Relaxed structures: P-4m2 AlGaAs2(100) [zincblende (110)] on Pa-3 MgTe2(110)

3 cells of AlGaAs2(100) on 1 of MgTe2(110), with [011] along [001]; the film is strained by +1.8% and +1.4% in the plane and −0.8% along its normal. The learned potential PET-MAD placed the film on the substrate, for up to three pairs of terminations. DFT then relaxed up to 6 Å on each side of the interface, with the rest of the substrate held and the rest of the film rigid, and the same atoms of each slab alone.

The interface (18 Al, 36 As, 18 Ga, 18 Mg and 36 Te atoms), relaxed in r2SCAN+rVV10:
126
Lattice="7.0431 0 0 0 9.9604 0 0 0 60.48" pbc="T T F"
Te 4.68 4.923 7.382
Te 2.595 1.087 8.536
Te 4.367 8.888 8.456
Mg 7.023 5.008 8.928
Mg 6.939 0.112 9.015
Te 2.855 5.048 9.485
Te 6.169 2.602 10.018
Mg 3.378 2.477 11.007
Mg 3.574 7.519 10.956
Te 0.875 8.564 11.137
Te 6.234 6.386 11.216
Te 0.774 2.488 12.269
Te 4.297 0.016 12.414
Mg 0 0 13.564
Te 4.319 3.852 13.564
Mg 0 4.98 13.564
Te 2.724 6.108 13.564
Te 2.724 0 14.692
Te 6.246 7.47 14.926
Te 6.246 1.362 16.054
Mg 3.522 2.49 16.054
Te 0.797 3.618 16.054
Mg 3.522 7.47 16.054
Te 0.797 7.47 17.182
Te 4.319 4.98 17.416
Mg 0 0 18.544
Te 2.724 1.128 18.544
Mg 0 4.98 18.544
Te 4.319 8.832 18.544
Te 2.724 4.98 19.672
Te 6.246 2.49 19.906
Mg 3.522 2.49 21.034
Te 6.246 6.342 21.034
Mg 3.522 7.47 21.034
Te 0.797 8.598 21.034
Te 0.797 2.49 22.162
Te 4.319 0 22.396
Mg 0 0 23.524
Te 4.319 3.852 23.524
Mg 0 4.98 23.524
Te 2.724 6.108 23.524
Te 2.788 9.928 24.714
Te 6.239 7.503 24.835
Te 0.906 3.44 25.832
Mg 3.672 2.605 26.032
Te 6.22 1.305 26.13
Mg 3.578 7.295 26.056
Te 0.827 7.723 27.068
Te 4.208 4.943 27.551
Mg 6.866 5.251 27.629
Te 4.046 8.688 28.743
Mg 6.746 9.855 28.78
Te 2.52 1.18 28.982
Te 1.344 4.143 29.72
As 5.863 1.54 30.92
As 0.868 8.314 30.965
Al 3.182 7.575 31.065
Al 6.012 3.936 31.161
As 3.44 5.069 31.165
Al 1.139 0.774 31.322
Ga 4.682 0.859 32.985
Ga 6.88 7.546 33.021
As 4.529 8.337 33.014
As 2.372 1.768 33.146
As 6.909 5.054 33.15
Ga 2.237 4.247 33.171
As 5.799 1.69 35.04
As 1.044 8.354 35.036
Al 1.098 0.876 35.063
Al 5.746 4.165 35.101
As 3.444 5.074 35.117
Al 3.391 7.55 35.055
Ga 4.593 0.883 37.053
As 2.253 1.714 37.053
Ga 2.245 4.203 37.053
As 6.949 5.034 37.053
Ga 6.94 7.523 37.053
As 4.601 8.354 37.053
Al 1.063 0.892 39.035
As 5.781 1.739 39.035
Al 5.758 4.212 39.035
As 3.433 5.059 39.035
Al 3.411 7.532 39.035
As 1.086 8.379 39.035
Ga 4.593 0.883 41.018
As 2.253 1.714 41.017
Ga 2.245 4.203 41.018
As 6.949 5.034 41.017
Ga 6.94 7.523 41.018
As 4.601 8.354 41.017
Al 1.063 0.892 43
As 5.781 1.739 43
Al 5.758 4.212 43
As 3.433 5.059 43
Al 3.411 7.532 43
As 1.086 8.379 43
Ga 4.593 0.883 44.983
As 2.253 1.714 44.982
Ga 2.245 4.203 44.983
As 6.949 5.034 44.982
Ga 6.94 7.523 44.983
As 4.601 8.354 44.982
Al 1.063 0.892 46.964
As 5.781 1.739 46.965
Al 5.758 4.212 46.964
As 3.433 5.059 46.965
Al 3.411 7.532 46.964
As 1.086 8.379 46.965
Ga 4.576 0.883 48.928
Ga 2.228 4.203 48.928
Ga 6.923 7.523 48.928
As 2.228 1.712 48.964
As 6.923 5.032 48.964
As 4.576 8.353 48.964
As 5.793 1.745 50.912
As 3.445 5.065 50.912
As 1.097 8.385 50.912
Al 1.074 0.898 51.018
Al 5.77 4.218 51.018
Al 3.422 7.538 51.018
Ga 4.246 0.655 52.435
Ga 1.899 3.975 52.435
Ga 6.594 7.295 52.435
As 2.126 1.644 53.122
As 6.821 4.964 53.122
As 4.473 8.285 53.122

The strained slab of P-4m2 AlGaAs2(100) [zincblende (110)] alone (18 Al, 36 As and 18 Ga atoms), relaxed in r2SCAN+rVV10:
72
Lattice="7.0431 0 0 0 9.9604 0 0 0 35.84" pbc="T T F"
As 5.66 1.624 6.803
As 3.312 4.944 6.802
As 0.965 8.265 6.803
Al 0.745 0.64 7.454
Al 5.441 3.96 7.454
Al 3.093 7.28 7.454
Ga 4.62 0.888 8.917
Ga 2.272 4.208 8.917
Ga 6.968 7.528 8.917
As 2.279 1.724 8.994
As 6.975 5.044 8.994
As 4.627 8.364 8.994
Al 1.073 0.875 10.986
As 5.772 1.709 10.961
Al 5.769 4.195 10.987
As 3.425 5.029 10.961
Al 3.421 7.515 10.987
As 1.077 8.349 10.961
Ga 4.602 0.884 12.962
As 2.262 1.716 12.961
Ga 2.254 4.204 12.962
As 6.958 5.036 12.961
Ga 6.949 7.524 12.962
As 4.61 8.356 12.961
Al 1.072 0.893 14.944
As 5.79 1.74 14.944
Al 5.767 4.213 14.944
As 3.442 5.061 14.944
Al 3.42 7.533 14.944
As 1.095 8.381 14.944
Ga 4.602 0.884 16.927
As 2.262 1.716 16.926
Ga 2.254 4.204 16.927
As 6.958 5.036 16.926
Ga 6.949 7.524 16.927
As 4.61 8.356 16.926
Al 1.072 0.893 18.908
As 5.79 1.74 18.909
Al 5.767 4.213 18.908
As 3.442 5.061 18.909
Al 3.42 7.533 18.908
As 1.095 8.381 18.909
Ga 4.602 0.884 20.892
As 2.262 1.716 20.891
Ga 2.254 4.204 20.892
As 6.958 5.036 20.891
Ga 6.949 7.524 20.892
As 4.61 8.356 20.891
Al 1.072 0.893 22.873
As 5.79 1.74 22.873
Al 5.767 4.213 22.873
As 3.442 5.061 22.873
Al 3.42 7.533 22.873
As 1.095 8.381 22.873
Ga 4.585 0.884 24.837
Ga 2.237 4.204 24.837
Ga 6.932 7.524 24.837
As 2.237 1.714 24.873
As 6.932 5.034 24.873
As 4.585 8.354 24.873
As 5.802 1.746 26.821
As 3.454 5.066 26.821
As 1.106 8.386 26.821
Al 1.083 0.899 26.927
Al 5.779 4.219 26.927
Al 3.431 7.54 26.927
Ga 4.255 0.656 28.343
Ga 1.908 3.977 28.343
Ga 6.603 7.297 28.343
As 2.135 1.646 29.031
As 6.83 4.966 29.031
As 4.482 8.286 29.031

The interface (18 Al, 36 As, 18 Ga, 18 Mg and 36 Te atoms), relaxed in r2SCAN+rVV10:
126
Lattice="7.0431 0 0 0 9.9604 0 0 0 60.48" pbc="T T F"
Te 4.68 4.923 7.494
Te 2.595 1.087 8.648
Te 4.367 8.888 8.568
Mg 7.023 5.008 9.04
Mg 6.939 0.112 9.127
Te 2.855 5.048 9.597
Te 6.169 2.602 10.13
Mg 3.378 2.477 11.118
Mg 3.574 7.519 11.068
Te 0.875 8.564 11.249
Te 6.234 6.386 11.328
Te 0.774 2.488 12.381
Te 4.297 0.016 12.526
Mg 0 0 13.676
Te 4.319 3.852 13.676
Mg 0 4.98 13.676
Te 2.724 6.108 13.676
Te 2.724 0 14.803
Te 6.246 7.47 15.038
Te 6.246 1.362 16.166
Mg 3.522 2.49 16.166
Te 0.797 3.618 16.166
Mg 3.522 7.47 16.166
Te 0.797 7.47 17.294
Te 4.319 4.98 17.528
Mg 0 0 18.656
Te 2.724 1.128 18.656
Mg 0 4.98 18.656
Te 4.319 8.832 18.656
Te 2.724 4.98 19.784
Te 6.246 2.49 20.018
Mg 3.522 2.49 21.146
Te 6.246 6.342 21.146
Mg 3.522 7.47 21.146
Te 0.797 8.598 21.146
Te 0.797 2.49 22.274
Te 4.319 0 22.508
Mg 0 0 23.636
Te 4.319 3.852 23.636
Mg 0 4.98 23.636
Te 2.724 6.108 23.636
Te 2.728 9.939 24.772
Te 6.256 7.498 24.978
Mg 3.573 2.412 26.107
Te 0.842 3.586 26.121
Mg 3.527 7.453 26.127
Te 6.296 1.331 26.21
Te 4.34 4.922 27.228
Te 0.809 7.595 27.249
Mg 6.891 5.202 28.353
Te 4.4 8.75 28.678
Mg 0.028 0.048 28.797
Te 2.922 1.206 28.85
Te 2.511 4.566 29.33
As 6.313 1.785 30.805
Ga 6.444 4.303 30.795
As 1.3 8.466 30.914
Ga 3.627 7.768 31.118
Ga 1.498 0.921 31.334
As 4.051 5.321 31.257
Al 5.192 1.069 32.877
As 2.862 1.929 33.043
As 0.327 5.172 32.958
Al 0.296 7.649 32.966
As 5.03 8.563 32.978
Al 2.662 4.395 33.08
As 6.274 1.876 34.945
As 1.515 8.523 34.941
Ga 1.569 1.047 34.972
Ga 6.245 4.353 34.967
As 3.916 5.233 35.002
Ga 3.86 7.716 34.972
Al 5.062 1.05 36.948
As 2.737 1.897 36.948
Al 2.714 4.37 36.948
As 0.389 5.218 36.948
Al 0.366 7.691 36.948
As 5.085 8.538 36.948
Ga 1.548 1.041 38.931
As 6.252 1.873 38.93
Ga 6.244 4.361 38.931
As 3.904 5.193 38.93
Ga 3.896 7.681 38.931
As 1.557 8.513 38.93
Al 5.062 1.05 40.913
As 2.737 1.897 40.913
Al 2.714 4.37 40.913
As 0.389 5.218 40.913
Al 0.366 7.691 40.913
As 5.085 8.538 40.913
Ga 1.548 1.041 42.896
As 6.252 1.873 42.895
Ga 6.244 4.361 42.896
As 3.904 5.193 42.895
Ga 3.896 7.681 42.896
As 1.557 8.513 42.895
Al 5.062 1.05 44.878
As 2.737 1.897 44.878
Al 2.714 4.37 44.878
As 0.389 5.218 44.878
Al 0.366 7.691 44.878
As 5.085 8.538 44.878
Ga 1.548 1.041 46.861
As 6.252 1.873 46.86
Ga 6.244 4.361 46.861
As 3.904 5.193 46.86
Ga 3.896 7.681 46.861
As 1.557 8.513 46.86
Al 5.059 1.033 48.833
Al 2.711 4.353 48.833
Al 0.364 7.673 48.833
As 2.723 1.87 48.854
As 0.376 5.19 48.854
As 5.071 8.511 48.854
As 6.266 1.885 50.82
As 3.918 5.206 50.82
As 1.57 8.526 50.82
Ga 1.561 1.049 50.898
Ga 6.257 4.369 50.898
Ga 3.909 7.689 50.898
Al 4.734 0.809 52.364
Al 2.386 4.129 52.364
Al 0.038 7.449 52.364
As 2.603 1.792 53.011
As 0.256 5.112 53.011
As 4.951 8.433 53.011

The strained slab of P-4m2 AlGaAs2(100) [zincblende (110)] alone (18 Al, 36 As and 18 Ga atoms), relaxed in r2SCAN+rVV10:
72
Lattice="7.0431 0 0 0 9.9604 0 0 0 35.84" pbc="T T F"
As 6.139 1.81 6.818
As 3.791 5.131 6.818
As 1.444 8.451 6.818
Ga 1.217 0.82 7.497
Ga 5.912 4.14 7.497
Ga 3.565 7.46 7.496
Al 5.088 1.065 8.918
Al 2.74 4.385 8.918
Al 0.393 7.705 8.918
As 2.76 1.909 9.015
As 0.412 5.229 9.015
As 5.108 8.549 9.015
Ga 1.543 1.051 11.002
As 6.239 1.883 10.963
Ga 6.238 4.371 11.002
As 3.891 5.204 10.963
Ga 3.891 7.691 11.002
As 1.544 8.524 10.963
Al 5.068 1.057 12.965
As 2.743 1.904 12.965
Al 2.72 4.377 12.965
As 0.395 5.224 12.965
Al 0.373 7.697 12.965
As 5.091 8.544 12.965
Ga 1.555 1.048 14.948
As 6.258 1.879 14.947
Ga 6.25 4.368 14.948
As 3.91 5.2 14.947
Ga 3.902 7.688 14.948
As 1.563 8.52 14.947
Al 5.068 1.057 16.93
As 2.743 1.904 16.93
Al 2.72 4.377 16.93
As 0.395 5.224 16.93
Al 0.373 7.697 16.93
As 5.091 8.544 16.93
Ga 1.555 1.048 18.913
As 6.258 1.879 18.912
Ga 6.25 4.368 18.913
As 3.91 5.2 18.912
Ga 3.902 7.688 18.913
As 1.563 8.52 18.912
Al 5.068 1.057 20.894
As 2.743 1.904 20.895
Al 2.72 4.377 20.894
As 0.395 5.224 20.895
Al 0.373 7.697 20.894
As 5.091 8.544 20.895
Ga 1.555 1.048 22.878
As 6.258 1.879 22.877
Ga 6.25 4.368 22.878
As 3.91 5.2 22.877
Ga 3.902 7.688 22.878
As 1.563 8.52 22.877
Al 5.065 1.039 24.849
Al 2.717 4.36 24.849
Al 0.37 7.68 24.849
As 2.729 1.877 24.87
As 0.382 5.197 24.87
As 5.077 8.517 24.87
As 6.272 1.892 26.837
As 3.924 5.212 26.837
As 1.576 8.533 26.837
Ga 1.567 1.056 26.915
Ga 6.263 4.376 26.915
Ga 3.915 7.696 26.915
Al 4.74 0.816 28.381
Al 2.392 4.136 28.381
Al 0.044 7.456 28.381
As 2.61 1.799 29.028
As 0.262 5.119 29.028
As 4.957 8.44 29.028
